Relaxed structures: InAs/Cd0.75Mg0.25Se on InAs(110)

Each layer is strained to the substrate's lattice, and an alloy is one quasirandom cell.

A superlattice of the two layers (As32Cd24In32Mg8Se32), relaxed in r2SCAN:
128
Lattice="8.6069 0 0 0 12.172 0 0 0 34.3305" pbc="T T T"
As 2.149 10.634 0.966
As 2.154 4.614 1.066
As 6.452 4.628 1.054
In 0.005 6.103 1.149
As 6.456 10.698 1.058
In 4.276 12.15 1.136
In 4.297 6.105 1.163
In 0.027 12.152 1.155
As 0.001 1.609 3.216
As 4.3 1.608 3.2
In 2.151 3.135 3.228
In 6.455 3.135 3.209
As 0.003 7.713 3.221
As 4.298 7.718 3.229
In 2.149 9.25 3.192
In 6.455 9.232 3.225
In -0.001 0.089 5.371
In 4.303 0.09 5.361
As 2.151 4.649 5.381
As 6.454 4.644 5.371
In 4.303 6.171 5.365
In 8.605 6.17 5.362
As 2.151 10.74 5.366
As 6.455 10.74 5.383
As -0.001 1.611 7.519
As 4.303 1.609 7.515
In 2.152 3.129 7.529
In 6.454 3.129 7.525
As 4.303 7.694 7.515
As 8.606 7.693 7.513
In 2.151 9.214 7.515
In 6.454 9.214 7.527
In 0 0.085 9.665
In 4.302 0.086 9.665
As 2.151 4.654 9.676
As 6.454 4.654 9.674
In -0.001 6.174 9.666
In 4.303 6.174 9.666
As 2.151 10.736 9.669
As 6.454 10.738 9.675
As 0 1.611 11.811
As 4.303 1.609 11.816
In 2.152 3.132 11.824
In 6.454 3.132 11.824
As -0.001 7.695 11.817
As 4.303 7.696 11.815
In 2.151 9.218 11.824
In 6.455 9.217 11.825
In 0 0.103 13.969
In 4.302 0.102 13.978
As 2.152 4.665 13.972
As 6.454 4.664 13.974
In -0.001 6.189 13.98
In 4.303 6.189 13.976
As 2.151 10.75 13.975
As 6.455 10.752 13.97
In 2.152 3.049 16.039
In 6.454 3.048 16.044
In 6.456 9.14 16.042
As 0 1.568 16.14
As 4.304 7.659 16.146
In 2.151 9.139 16.051
As 4.302 1.565 16.154
As 8.606 7.656 16.153
Cd 4.302 0.005 18.243
Cd 4.305 6.085 18.22
Cd 8.606 6.088 18.236
Cd 0.002 12.166 18.215
Se 2.153 4.495 18.276
Se 6.454 4.49 18.285
Se 2.154 10.572 18.306
Se 6.454 10.578 18.286
Se 0.004 1.438 20.45
Cd 6.45 9.006 20.438
Se 4.301 1.397 20.519
Cd 2.165 2.961 20.454
Cd 6.443 2.958 20.469
Se 0.002 7.476 20.508
Se 4.304 7.46 20.496
Cd 2.159 9.012 20.471
Se 2.153 4.582 22.559
Se 6.454 4.591 22.57
Mg 0.004 5.998 22.599
Mg 4.3 5.998 22.596
Se 2.213 10.559 22.633
Se 6.405 10.608 22.551
Cd 0.02 12.05 22.583
Mg 4.294 12.066 22.59
Se 4.303 1.406 24.661
Se 0.001 1.451 24.712
Cd 2.165 2.975 24.67
Cd 6.443 2.974 24.675
Se 0.054 7.539 24.657
Se 4.246 7.529 24.659
Mg 2.155 9.028 24.697
Cd 6.45 9.018 24.673
Se 2.155 4.48 26.845
Se 6.453 4.492 26.844
Cd 0.005 6.033 26.847
Cd 4.299 6.032 26.847
Se 2.154 10.504 26.8
Se 6.454 10.545 26.841
Cd 0.013 12.074 26.86
Cd 4.292 12.086 26.857
Se 0.005 1.439 29.017
Cd 2.165 2.974 29.019
Cd 6.444 2.97 29.014
Cd 2.158 9.037 29.004
Cd 6.451 9.026 29.005
Se 4.3 1.399 29.059
Se 0.003 7.491 29.065
Se 4.303 7.479 29.064
Se 2.153 4.579 31.126
Se 6.454 4.577 31.125
Mg 4.304 5.984 31.147
Mg 8.606 5.984 31.142
Se 6.401 10.604 31.127
Mg 4.298 12.069 31.137
Se 2.213 10.566 31.172
Cd 0.011 12.046 31.154
Se 4.302 1.43 33.213
Se 0.038 7.544 33.213
Se 4.262 7.534 33.225
Mg 2.154 9.044 33.237
Se 0.001 1.478 33.276
Cd 6.437 3.047 33.313
Cd 2.168 3.05 33.313
Cd 6.45 9.103 33.328
